Relaxed surfaces of CsLa4Ni9Ge10Zn (Cc)

Miller indices refer to the conventional cell with roughly a = 53.0 Å, b = 4.2 Å, c = 8.3 Å, beta = 94.5°. A slab's termination, or an adsorbate's site, needn't be the most stable one. Unless it was free, the lattice is the bulk crystal's, which may come from another functional.

A (912) slab (8 Cs, 80 Ge, 32 La, 72 Ni and 8 Zn atoms), relaxed in r2SCAN with the first 88 atoms held:
200
Lattice="11.9091 0 0 0.1452 30.3076 0 0 0 26.3659" pbc="T T F"
Ni 0.313 18.249 11.233
Ni 6.201 18.217 11.291
Ni 1.787 22.32 11.304
Ni 0.225 6.618 11.529
Ni 6.16 6.608 11.546
Ge 0.251 12.578 11.487
Ge 6.201 12.576 11.49
Ni 11.029 22.23 11.491
Ge 6.339 0.946 11.6
Ni 7.255 22.083 11.723
La 3.264 19.228 11.787
La 9.18 19.209 11.819
Ge 0.045 0.781 11.893
Ge 1.766 16.436 11.946
Ge 10.711 16.456 11.925
Cs 3.026 25.901 11.934
Cs 9.04 25.93 11.882
La 9.189 13.581 12.045
Ge 4.693 16.425 11.98
Ge 7.698 16.425 11.965
Ni 4.482 21.942 12.002
Zn 1.722 10.645 12.109
Zn 7.679 10.646 12.107
Ni 4.692 10.651 12.108
Ni 10.652 10.654 12.103
La 3.218 13.573 12.059
Ni 4.793 29.757 12.077
Ge 7.677 4.88 12.232
La 3.186 7.711 12.171
La 9.16 7.72 12.154
Ge 1.656 4.848 12.289
Ge 4.66 4.853 12.274
Ge 10.639 4.864 12.253
Ni 2.127 29.64 12.251
La 3.14 2.078 12.414
La 9.133 2.096 12.382
Ge 0.472 20.49 12.369
Ni 10.26 29.52 12.498
Ge 0.218 8.723 12.729
Ge 6.172 8.723 12.73
Ni 0.255 14.693 12.667
Ni 6.191 14.684 12.682
Ge 6.089 20.326 12.66
Ni 7.489 29.352 12.763
Ni 6.181 3.078 12.928
Ge 9.215 22.378 12.92
Ge 0.311 28.344 12.865
Ni 0.157 3.044 12.988
Ge 2.667 22.089 13.433
Ge 5.672 28.055 13.377
Ni 9.217 16.787 13.827
Ni 3.196 16.755 13.884
Ni 10.691 20.858 13.897
Ni 3.155 5.146 14.14
Ni 9.129 5.156 14.123
Ge 3.197 11.114 14.084
Ge 9.155 11.116 14.08
Ni 8.025 20.768 14.085
Ge 3.48 29.792 14.194
Ni 4.25 20.622 14.317
La 6.176 17.748 14.413
La 0.259 17.766 14.38
Ge 7.707 14.994 14.519
Ge 10.67 14.974 14.54
Cs 11.93 24.439 14.528
Cs 6.035 24.468 14.476
Ge 9.094 29.627 14.487
La 6.184 12.12 14.639
Ge 1.688 14.963 14.574
Ge 4.694 14.964 14.559
Ni 1.478 20.48 14.596
La 6.155 6.259 14.748
Ni 1.687 9.189 14.702
Zn 4.674 9.185 14.701
Ni 7.647 9.192 14.697
Zn 10.627 9.184 14.703
La 0.213 12.112 14.653
Ni 1.788 28.296 14.67
Ge 4.672 3.419 14.826
Ge 7.634 3.403 14.847
La 0.181 6.249 14.765
Ni 11.031 28.179 14.845
Ge 1.655 3.391 14.868
Ge 10.561 3.387 14.883
La 0.136 0.616 15.008
La 6.128 0.634 14.976
Ge 9.376 19.029 14.962
Ni 7.255 28.059 15.092
Ge 11.238 1.023 8.242
Ge 8.674 24.919 8.332
Cs 6.035 27.619 8.813
Cs 11.782 27.57 8.86
Ge 3.131 14.041 8.982
Ge 9.084 14.003 8.975
Ni 3.262 19.449 9.023
Ni 4.826 23.274 8.966
Ge 9.29 2.483 9.122
Ni 2.238 23.428 9.13
Ni 9.197 19.624 9.182
La 6.287 20.68 9.159
La 0.223 20.754 9.194
Ge 3.134 2.154 9.289
Ge 1.612 17.842 9.261
Ge 4.9 17.82 9.312
Ge 7.627 17.821 9.323
Ge 10.765 17.85 9.303
Ni 3.221 8.03 9.354
Ni 9.144 7.968 9.352
La 0.226 15.005 9.418
La 6.207 14.998 9.445
Ni 10.146 23.639 9.4
Ni 7.467 23.404 9.454
Ge 1.698 6.294 9.623
Ge 4.714 6.266 9.647
Ge 10.748 6.321 9.617
La 6.191 9.138 9.619
La 0.27 9.166 9.61
Zn 4.639 12.149 9.554
Zn 10.591 12.122 9.557
Ni 7.694 0.918 9.656
La 6.113 3.477 9.71
Ge 7.587 6.251 9.651
Ge 3.417 21.637 9.74
Ni 1.124 0.815 9.839
Ni 5.009 0.816 9.765
La 0.279 3.559 9.776
Ni 7.866 12.122 9.825
Ni 1.933 12.157 9.822
Ni 9.201 16.125 10.025
Ni 3.226 16.174 9.995
Ge 3.266 10.192 10.134
Ge 9.214 10.157 10.11
Ge 9.066 21.807 10.089
Ni 10.342 0.478 10.249
Ge 3.269 29.87 10.22
Ni 3.172 4.481 10.33
Ni 9.204 4.579 10.298
Ge 0.315 23.88 10.285
Ge 8.691 29.433 10.782
Ge 5.75 23.662 10.956
Ni 9.139 13.229 15.132
Ge 3.091 18.812 15.133
Ni 3.212 13.224 15.153
Ge 3.138 7.296 15.334
Ge 9.107 7.292 15.329
Ge 9.201 26.821 15.265
Ni 3.198 1.604 15.392
Ni 4.531 27.979 15.364
Ni 9.056 1.56 15.455
Ge 6.247 20.929 15.536
Ge 2.784 26.482 15.754
Ge 11.574 20.728 16.048
Ni 0.213 15.145 16.545
Ni 6.192 15.331 16.493
Ni 7.607 19.23 16.468
Ni 5.042 19.29 16.586
Ge 0.256 9.73 16.703
Ge 6.219 9.684 16.673
Ni 0.146 3.663 16.81
Ni 6.147 3.714 16.773
Ni 1.132 19.098 16.811
Ge 0.376 28.43 16.85
Ni 4.862 7.718 16.951
Ni 10.817 7.727 16.975
La 9.098 16.396 17.023
Ni 10.495 18.918 16.996
Ge 1.914 13.519 17.138
Ge 10.438 13.533 17.118
Ge 7.779 13.563 17.131
La 3.226 16.367 17.065
Ni 10.516 26.991 17.131
La 3.231 10.63 17.191
La 9.147 10.636 17.193
Ge 4.589 13.583 17.154
Ge 6.138 28.307 17.191
Zn 1.544 7.715 17.26
Zn 7.546 7.706 17.27
Ni 8.107 26.826 17.264
Ge 1.839 2.023 17.377
Ge 4.532 2.027 17.432
La 3.154 4.871 17.359
La 9.08 4.86 17.391
Ni 6.174 11.886 17.397
Ni 0.209 11.966 17.404
Ge 7.71 1.999 17.493
Ge 10.389 1.983 17.453
Ge 6.256 17.567 17.504
Ge 0.107 17.23 17.598
Ge 3.108 19.643 17.636
Cs 8.828 22.847 17.616
Cs 3.203 23.193 17.571
Ni 4.157 26.812 17.576
La 3.264 29.473 17.599
Ni 6.103 0.279 17.7
Ni 0.173 0.369 17.651
Ni 1.727 26.828 17.709
La 9.192 29.387 17.651
Ge 0.073 5.803 17.837
Ge 6.046 5.83 17.834
Ge 6.18 25.929 18.038

A (91-2) slab (8 Cs, 80 Ge, 32 La, 72 Ni and 8 Zn atoms), relaxed in r2SCAN with the first 76 atoms held:
200
Lattice="11.9091 0 0 -3.0802 28.9685 0 0 0 27.9586" pbc="T T F"
Ge 6.339 6.593 11.835
Ge 0.045 6.732 12.142
La 3.15 13.501 12.131
La 9.085 13.509 12.149
Ge 3.171 4.665 12.215
Ni 0.144 20.492 12.244
Ge 8.456 27.938 12.164
Ni 6.081 20.499 12.26
Zn -1.336 16.42 12.46
Ni 1.638 16.421 12.451
Zn 4.617 16.421 12.461
Ni 7.587 16.423 12.456
Ni 6.125 12.344 12.65
Ni 0.15 12.352 12.668
Ge 8.531 4.907 12.751
La 3.108 19.339 12.786
La 9.079 19.332 12.771
Ge 6.261 26.134 12.823
Ge -1.349 22.168 13.126
Ge 4.583 22.177 13.145
Ge 7.596 22.163 13.097
Ge -0.031 26.271 13.127
Ge 0.141 18.288 13.249
Ge 1.578 22.189 13.155
Ni 4.648 6.091 13.323
Ge 6.091 18.29 13.253
Ni 4.571 27.583 13.431
Ni 1.982 6.163 13.521
La 3.06 24.933 13.529
La 9.053 24.917 13.495
Cs -0.01 2.444 13.578
Cs 5.885 2.468 13.632
Ni 3.176 10.151 13.617
Ni 1.905 27.681 13.614
Ni 9.061 10.179 13.68
Ni 10.114 6.29 13.763
Ni -1.87 27.782 13.87
Ni 0.081 23.919 14.016
Ni 6.102 23.892 13.956
Ni 7.344 6.404 14.056
La 0.136 9.144 14.119
La 6.128 9.129 14.085
Ni 7.267 27.923 14.149
Ge 0.09 28.921 14.341
Ge 3.113 15.783 14.377
Ge 9.066 15.783 14.378
Ge 3.334 7.818 14.549
Ge 1.667 11.881 14.466
Ge 4.629 11.889 14.491
Ge 7.556 11.908 14.526
Ge 10.56 11.899 14.513
La 0.146 14.725 14.845
Ge 8.531 0.194 14.878
Ge 0.166 5.889 14.928
Ge 8.949 7.956 14.855
La 6.08 14.733 14.863
Ni 3.076 21.724 14.973
Ni 9.049 21.716 14.957
Ni -1.367 17.646 15.164
Zn 1.612 17.645 15.175
Ni 4.582 17.648 15.169
Zn 7.568 17.645 15.173
Ni 3.12 13.569 15.364
Ni 9.055 13.577 15.381
Ge 5.526 6.131 15.465
La 0.103 20.564 15.5
La 6.074 20.557 15.485
Ge 3.256 27.358 15.536
Ge 4.591 23.387 15.811
Ge 7.555 23.392 15.839
Ge 8.873 27.496 15.841
Ge -1.427 23.413 15.868
Ge 1.579 23.401 15.859
Ni 1.643 7.316 16.036
Ge 3.086 19.515 15.966
Ge 9.045 19.513 15.962
La 0.258 6.709 8.636
Ni 9.16 7.712 8.609
Ni 4.212 3.892 8.665
La 6.142 6.638 8.681
Ni 1.6 4.11 8.753
Ni 3.176 7.876 8.768
Ge 7.58 9.466 9.01
Ge 3.261 13.347 9.015
Ge 9.194 13.376 9.034
Ni 1.366 25.69 8.973
Ge 1.52 9.532 9.103
Ge 4.816 9.511 9.072
Ge 10.7 9.484 9.07
Ge 9.322 5.452 9.157
Ge 3.095 5.633 9.447
La 0.171 12.345 9.392
La 6.169 12.343 9.355
Ge -0.742 26.401 9.427
Ge 6.221 3.44 9.566
Ge 11.494 3.82 9.813
Ni 3.165 11.141 9.849
Ni 9.107 11.15 9.845
Zn 1.747 15.157 9.753
Zn 7.671 15.188 9.761
Ni 3.129 19.278 9.949
Ni 9.071 19.332 9.948
Cs 8.995 0.914 9.98
Ni 4.46 15.14 10.053
Ni -1.524 15.168 10.071
La 0.143 18.111 10.107
La 6.068 18.155 10.112
Ge 9.187 24.827 10.215
Cs 2.959 1.089 10.342
Ge 3.104 25.096 10.35
Ge -1.249 20.975 10.36
Ge 1.598 20.97 10.384
Ge 4.614 21.023 10.399
Ge 7.51 20.996 10.411
Ge 3.086 17.055 10.539
Ge 9.022 17.092 10.53
Ni 7.658 4.859 10.618
La 6.067 23.762 10.722
La 0.207 23.724 10.756
Ni 7.561 26.318 10.847
Ni 5.02 4.949 10.87
Ni 6.196 8.875 10.984
Ni 4.953 26.425 10.985
Ni 1.185 5.088 11.063
Ni 0.142 8.922 11.062
Ni 9.127 22.631 11.199
Ni 1.086 26.576 11.167
Ni 10.373 5.149 11.336
Ni 3.092 22.715 11.253
La 3.138 7.924 11.438
La 9.134 7.892 11.397
Ni -1.634 26.706 11.484
Ge 3.095 27.66 11.575
Ge 1.667 10.67 11.739
Ge 4.67 10.65 11.682
Ge 7.639 10.655 11.715
Ge 10.546 10.686 11.748
Ge 0.181 14.585 11.655
Ge 6.139 14.578 11.668
Ni 1.569 28.831 16.148
Ni 10.908 7.371 16.209
La 0.082 26.186 16.234
La 6.059 26.151 16.224
Cs 8.761 3.539 16.348
Ni -1.073 28.894 16.312
Cs 2.874 3.689 16.4
Ni 7.072 7.526 16.401
Ni 0.191 11.353 16.385
Ni 6.054 11.453 16.444
Ni 3.12 25.142 16.576
Ni 9.008 25.174 16.621
Ni 6.979 28.945 16.584
Ge 0.099 1.191 16.813
Ni 4.313 7.704 16.765
La 3.105 10.36 16.81
Ni 7.302 0.085 16.888
La 9.107 10.304 16.958
Ge 0.061 17.015 17.093
Ge 6.037 16.991 17.107
Ge -1.359 13.066 17.202
Ge 7.635 13.083 17.234
Ge 1.676 13.071 17.257
Ge 4.498 13.129 17.26
Ge 0.331 8.995 17.367
Ge 9.014 6.873 17.532
Ge 5.976 9.277 17.462
La 9.057 15.916 17.517
La 3.073 15.961 17.515
Ni 1.397 18.941 17.574
Ni 7.395 18.915 17.581
Ge 5.44 1.335 17.733
Ni 0.146 14.785 17.667
Ni 6.086 14.758 17.695
Ni 0.073 22.935 17.744
Ni 6.087 22.909 17.721
Zn 4.677 18.9 17.835
Zn -1.326 18.903 17.867
Ge 2.432 7.532 18.164
La 3.104 21.736 18.218
La 9.059 21.754 18.253
Ge 0.28 28.659 18.291
Ni 10.317 8.417 18.518
Ge 4.49 24.518 18.542
Ge 1.694 24.554 18.486
Ni 1.393 0.839 18.639
Ni 7.869 8.532 18.593
Ge 0.193 20.731 18.602
Ge 6.185 20.712 18.594
Ge -1.506 24.614 18.577
Ge 7.656 24.564 18.586
Ge 5.912 28.571 18.66
Ni 10.913 1.076 18.822
Ni 0.132 26.33 18.9
Ni 6.044 26.25 18.961
La 3.07 27.281 18.958
La -2.914 27.445 19.002
Ni 7.183 1.041 19.174
Cs -0.243 5.022 19.415
Cs 5.912 5.656 19.451
Ge 9.119 1.909 19.884

A (51-2) slab (8 Cs, 80 Ge, 32 La, 72 Ni and 8 Zn atoms), relaxed in r2SCAN with the first 96 atoms held:
200
Lattice="11.9091 0 0 2.9295 27.0689 0 0 0 30.3298" pbc="T T F"
Ni 10.349 4.437 12.498
Ge 5.978 23.431 12.668
Ni 6.181 8.195 12.82
La 3.153 22.031 12.757
La 9.07 22.039 12.793
Ni 12.066 8.211 12.887
Zn 1.669 14.57 12.943
Ni 4.643 14.572 12.934
Zn 7.622 14.57 12.944
Ni 10.591 14.574 12.94
Ni 12.112 20.934 13.003
La 3.14 7.109 13.109
La 9.133 7.101 13.073
Ni 6.091 20.948 13.067
Ge 3.171 3.758 13.25
Ni 10.581 24.656 13.228
Ge 6.339 5.723 13.265
Ni 7.914 24.715 13.428
Ni 3.149 18.602 13.547
Ge 11.954 5.798 13.593
Ni 9.086 18.606 13.564
Ni 4.14 24.762 13.698
Ge 8.531 3.887 13.824
La 6.113 17.364 13.848
La 12.084 17.36 13.832
Ge 1.655 9.729 14.048
Ge 4.672 9.721 13.998
Ge 7.634 9.724 14.025
Ni 13.276 24.844 14
Cs 11.899 1.308 14.14
Ge 10.561 9.735 14.062
Ge 3.146 16.242 14.09
Ge 9.096 16.243 14.095
Cs 5.885 1.321 14.198
Ge 6.1 25.783 14.388
Ni 4.648 4.933 14.621
Ge 6.118 13.561 14.693
Ge 12.071 13.561 14.695
Ge 10.601 20.068 14.718
Ge 13.565 20.067 14.747
Ni 1.982 4.964 14.829
Ge 4.583 20.082 14.78
Ge 7.588 20.072 14.769
La 3.15 12.431 14.94
La 9.085 12.435 14.959
Ge 11.461 25.913 14.962
Ni 10.114 5.04 15.093
Ni 6.125 11.194 15.216
Ni 12.059 11.198 15.235
Ge 9.266 24.013 15.246
Ni 7.344 5.093 15.402
Ge 2.974 24.087 15.572
Ni 3.176 8.851 15.724
La 6.065 22.695 15.697
La 12.058 22.687 15.661
Ni 9.061 8.866 15.791
Zn 4.617 15.226 15.848
Ni 7.587 15.229 15.844
Zn 10.573 15.225 15.847
Ni 13.547 15.228 15.838
Ni 9.107 21.589 15.907
La 6.128 7.756 15.977
La 12.045 7.764 16.013
Ni 3.086 21.604 15.971
Ni 7.576 25.312 16.132
Ge 12.075 4.413 16.154
Ge 3.334 6.379 16.169
Ni 4.909 25.371 16.332
Ge 8.949 6.453 16.497
Ni 6.081 19.262 16.468
Ni 12.054 19.258 16.451
Ni 13.044 25.418 16.602
Ge 5.526 4.543 16.728
La 9.079 18.016 16.736
La 3.108 18.02 16.752
Ge 1.667 10.377 16.902
Ge 4.629 10.379 16.929
Ni 10.272 25.5 16.904
Cs 8.895 1.964 17.044
Ge 7.556 10.391 16.966
Ge 10.56 10.385 16.952
Ge 6.091 16.898 16.999
Ge 12.05 16.898 16.994
Cs 2.88 1.977 17.102
Ge 3.095 26.439 17.292
Ni 1.643 5.589 17.525
Ge 3.113 14.216 17.597
Ge 9.066 14.217 17.599
Ge 7.596 20.724 17.622
Ni 10.886 5.619 17.734
Ge 4.583 20.727 17.673
Ge 10.56 20.723 17.651
Ge 13.487 20.737 17.684
La 12.055 13.087 17.844
La 6.08 13.091 17.863
Ge 8.456 26.569 17.866
Ge 1.897 8.529 8.346
Ge 7.836 8.494 8.325
Ge 10.441 8.528 8.306
Ge 4.467 8.499 8.365
Ge 6.245 12.268 8.99
Ge 12.19 12.284 9.014
La 3.194 11.298 9.123
La 9.149 11.3 9.089
Ni 6.158 9.937 9.323
Ni 12.106 9.956 9.322
Ni 4.191 3.562 9.716
Ni 1.616 3.732 9.851
La 12.164 6.373 9.945
La 6.138 6.32 10.007
Ni 9.174 7.351 9.975
Ni 3.18 7.425 10.086
Zn 4.784 13.864 10.142
Zn 10.708 13.878 10.157
Ni 7.456 13.782 10.397
Ni 13.383 13.795 10.414
Cs 9.003 0.494 10.532
Ge 6.225 2.991 10.486
Ge 9.318 5.082 10.455
Cs 2.895 0.578 10.752
Ge 11.464 3.354 10.787
Ge 3.082 5.17 10.78
Ge 1.647 9.046 11.041
Ge 4.699 9.036 11.041
Ge 7.66 9.001 10.97
Ge 10.64 9.004 10.999
La 3.143 16.696 10.977
La 9.081 16.74 10.997
Ni 6.122 17.888 11.05
Ni 12.071 17.915 11.051
Ni 7.1 24.495 11.07
Ge 6.103 15.602 11.199
Ge 12.042 15.621 11.201
Ni 4.514 24.388 11.266
Ge 9.169 25.23 11.552
Ni 7.642 4.227 11.745
Ge 3.187 12.901 11.822
Ge 9.142 12.881 11.834
Ge 4.596 19.448 11.825
Ge 13.632 19.453 11.809
Ge 7.607 19.488 11.852
Ge 10.536 19.466 11.851
Ni 5.031 4.28 12.003
Ge 14.361 25.048 11.992
La 6.166 11.696 12.118
La 12.093 11.687 12.14
Ni 1.164 4.372 12.234
Ni 3.167 10.484 12.241
Ni 9.13 10.454 12.221
Ge 12.217 23.272 12.459
Ni 3.14 11.911 17.837
Ni 9.069 11.926 17.821
Ni 7.04 5.745 17.953
Ge 6.269 24.648 18.132
Ni 4.309 5.862 18.301
Ni 12.126 9.196 18.351
Ni 6.048 9.385 18.492
Ni 4.435 15.999 18.475
Ni 10.414 15.99 18.474
Ge 11.894 24.745 18.488
La 9.081 23.342 18.553
La 3.081 23.394 18.591
Zn 7.678 15.925 18.707
Zn 13.605 15.911 18.719
Ni 6.121 22.273 18.747
Ni 12.022 22.299 18.806
La 3.132 8.535 18.886
Ge 8.99 4.963 18.975
La 9.063 8.472 18.994
Ni 4.602 25.98 18.988
Ge 12.304 6.952 19.163
Ni 13.856 26.033 19.227
Ge 5.929 7.236 19.366
Ni 3.081 19.86 19.399
Ni 9.09 19.86 19.384
Ni 9.981 26.004 19.48
Ge 2.481 5.45 19.665
La 6.11 18.634 19.656
La 12.072 18.644 19.698
Ge 3.213 17.541 19.824
Ge 9.194 17.541 19.812
Ni 7.256 26.028 19.847
Ge 9.009 0.078 20.06
Ni 10.302 6.391 20.14
Ni 7.875 6.43 20.296
Cs 5.828 2.729 20.505
Ge 4.64 21.312 20.474
Ge 7.534 21.298 20.504
Ge 10.616 21.329 20.565
Ge 13.483 21.352 20.584
Cs 11.735 2.79 20.748
Ge 5.424 27.015 20.882
Ge 3.353 25.442 21.093
Ni 3.168 23.042 21.236
Ni 9.026 22.892 21.378
La 6.067 23.871 21.421
Ge 8.881 25.225 21.393
La 12.033 23.999 21.563
Ni 13.251 26.369 21.731
Ni 10.823 26.372 21.883

A (712) slab (8 Cs, 80 Ge, 32 La, 72 Ni and 8 Zn atoms), relaxed in r2SCAN with the first 76 atoms held:
200
Lattice="11.9091 0 0 -2.8597 28.9625 0 0 0 27.9576" pbc="T T F"
Ge 0.361 16.254 11.834
La 3.108 9.337 12.146
La 9.079 9.343 12.131
Ge 5.978 16.116 12.139
Ni 0.115 2.362 12.241
Ge 9.105 18.183 12.215
Ge 5.561 23.878 12.162
Ni 6.05 2.354 12.259
Zn 1.612 6.425 12.458
Ni 4.582 6.431 12.456
Zn 7.568 6.426 12.456
Ni 10.542 6.433 12.451
Ni 0.144 10.506 12.651
Ni 6.081 10.499 12.667
La 3.076 3.508 12.783
La 9.05 3.516 12.765
Ge 2.556 17.942 12.751
Ge 3.369 25.682 12.819
Ge 4.55 0.671 13.141
Ge 7.567 0.694 13.096
Ge 10.529 0.68 13.119
Ge 8.984 25.543 13.126
Ge 1.546 0.667 13.156
Ge 0.108 4.566 13.247
Ge 6.061 4.566 13.249
Ni -1.328 16.757 13.324
Ni 1.678 24.234 13.428
Ni 7.914 16.685 13.519
La 0.17 26.882 13.529
La 6.163 26.897 13.495
Ni 9.107 12.696 13.618
Cs -0.09 20.38 13.631
Cs 5.925 20.405 13.577
Ni -0.988 24.133 13.612
Ni 3.086 12.669 13.679
Ni 4.14 16.559 13.763
Ni 7.144 24.036 13.869
Ni 3.211 27.924 13.951
Ni 9.096 27.896 14.014
La 0.149 13.721 14.082
La 6.065 13.705 14.116
Ni 1.367 16.443 14.054
Ni 4.374 23.892 14.148
Ge 9.105 22.897 14.339
Ge 3.086 7.069 14.383
Ge 9.045 7.071 14.379
Ge 1.578 10.947 14.526
Ge 4.583 10.946 14.51
Ge 7.596 10.973 14.468
Ge 10.56 10.955 14.491
Ge 9.266 15.03 14.549
La 6.074 8.12 14.845
La 0.103 8.113 14.86
Ge 2.974 14.893 14.854
Ge 6.1 16.96 14.929
Ge 2.557 22.655 14.876
Ni 3.045 1.13 14.973
Ni 9.019 1.138 14.955
Ni 1.577 5.207 15.17
Zn 4.564 5.202 15.17
Ni 7.537 5.21 15.165
Zn 10.516 5.202 15.172
Ni 3.076 9.276 15.381
Ni 9.049 9.283 15.365
La 0.071 2.284 15.497
La 6.045 2.292 15.479
Ge -0.448 16.718 15.465
Ge 0.364 24.458 15.534
Ge 5.979 24.32 15.84
Ge 1.702 28.433 15.81
Ge 4.664 28.42 15.833
Ge -1.315 28.41 15.855
Ge 7.591 28.406 15.87
Ge 3.057 3.343 15.963
Ge 9.012 3.343 15.962
Ni 7.576 15.534 16.038
Ni 3.172 15.131 8.609
La 6.187 16.141 8.639
La 0.161 16.209 8.681
Ni -1.77 18.97 8.679
Ni 9.101 14.977 8.767
Ni 7.532 18.746 8.758
Ge 3.027 9.486 9.026
Ge 8.968 9.494 9.02
Ge 1.587 13.38 9.019
Ge -1.169 13.337 9.064
Ge 7.449 13.315 9.103
Ge 4.719 13.369 9.066
Ge 3.34 17.392 9.156
La 0.142 10.494 9.355
La 6.067 10.506 9.391
Ge 9.027 17.219 9.445
Ge 8.274 25.478 9.456
Ge 0.245 19.411 9.571
Zn 4.543 7.675 9.753
Zn 10.46 7.67 9.755
Ni 3.123 11.705 9.843
Ni 9.091 11.704 9.848
Ge 5.515 19.032 9.815
Ni 3.109 3.58 9.943
Ni 9.033 3.517 9.953
Cs 3.006 21.96 9.986
La 0.157 4.742 10.099
La 6.083 4.702 10.11
Ni 1.805 7.711 10.06
Ni 7.748 7.701 10.052
Ge 6.328 27.013 10.199
Cs 8.894 21.797 10.339
Ge 7.475 1.834 10.399
Ge 1.584 1.878 10.366
Ge 4.603 1.851 10.397
Ge 10.643 1.905 10.36
Ge 0.163 26.685 10.41
Ge 3.161 5.798 10.54
Ge 9.103 5.764 10.517
Ni 1.681 17.988 10.619
La 3.141 28.041 10.709
La -2.686 28.129 10.769
Ni -0.956 17.899 10.87
Ni 4.71 25.527 10.854
Ni 0.202 13.973 10.987
Ni 2.037 25.397 11.003
Ni 6.066 13.924 11.06
Ni 7.118 17.764 11.064
Ni -1.846 25.407 11.07
Ni 3.061 0.137 11.237
Ni 9.097 0.234 11.196
Ni 4.396 17.697 11.333
La 9.062 14.925 11.437
La 3.15 14.956 11.396
Ni 7.384 25.115 11.506
Ge 0.158 24.187 11.569
Ge 0.107 8.268 11.656
Ge 6.066 8.27 11.667
Ge 1.653 12.187 11.707
Ge 7.593 12.173 11.731
Ge 10.592 12.201 11.688
Ge 4.56 12.17 11.753
Ni 4.933 15.475 16.207
Cs 2.94 19.267 16.235
Ni -1.346 22.977 16.238
La 3.165 25.658 16.227
La 9.084 25.665 16.209
Ni 7.939 22.945 16.313
Ni 0.081 11.392 16.446
Ni 6.128 11.497 16.388
Ni 1.099 15.331 16.406
Cs 8.783 19.124 16.407
Ni 0.234 26.673 16.534
Ni 4.085 22.866 16.604
Ni 6.081 26.641 16.606
La 9.035 12.491 16.808
Ni 10.253 15.147 16.766
Ge 6.071 21.664 16.842
Ni 1.405 22.747 16.866
La 3.124 12.55 16.956
Ge 6.106 5.839 17.093
Ge 0.158 5.859 17.103
Ge 1.672 9.744 17.225
Ge 4.581 9.802 17.207
Ge 10.438 9.735 17.267
Ge 7.617 9.764 17.254
Ge 6.267 13.853 17.366
Ge -0.287 21.209 17.364
La 3.117 6.916 17.516
La 9.048 6.89 17.522
Ge 0.001 13.575 17.457
Ge 3.041 15.981 17.537
Ni 4.732 3.93 17.561
Ni 10.707 3.924 17.571
Ni 0.108 8.093 17.697
Ni 6.075 8.069 17.665
Ni 3.177 28.902 17.723
Ni -2.821 28.842 17.767
Zn 1.487 3.939 17.86
Zn 7.465 3.947 17.861
La 3.054 1.125 18.218
La 8.969 1.119 18.244
Ge 8.374 15.32 18.162
Ge 9.152 23.367 18.32
Ni 4.34 14.427 18.513
Ge 7.41 27.233 18.546
Ge -1.121 27.264 18.468
Ge 1.572 27.267 18.533
Ge -0.025 2.103 18.597
Ge 5.942 2.143 18.589
Ni 1.884 14.331 18.597
Ge 4.723 27.254 18.608
Ni 7.391 21.942 18.695
Ge 3 23.225 18.694
Ni 4.989 21.771 18.846
La 0.138 24.424 18.939
Ni 9.112 25.67 18.888
La 6.069 24.37 19.019
Ni 3.127 25.541 18.978
Ni 1.038 21.73 19.16
Ni -1.408 21.786 19.217
Cs 0.037 17.568 19.349
Cs 5.712 17.812 19.447
Ge 3.069 20.9 19.669
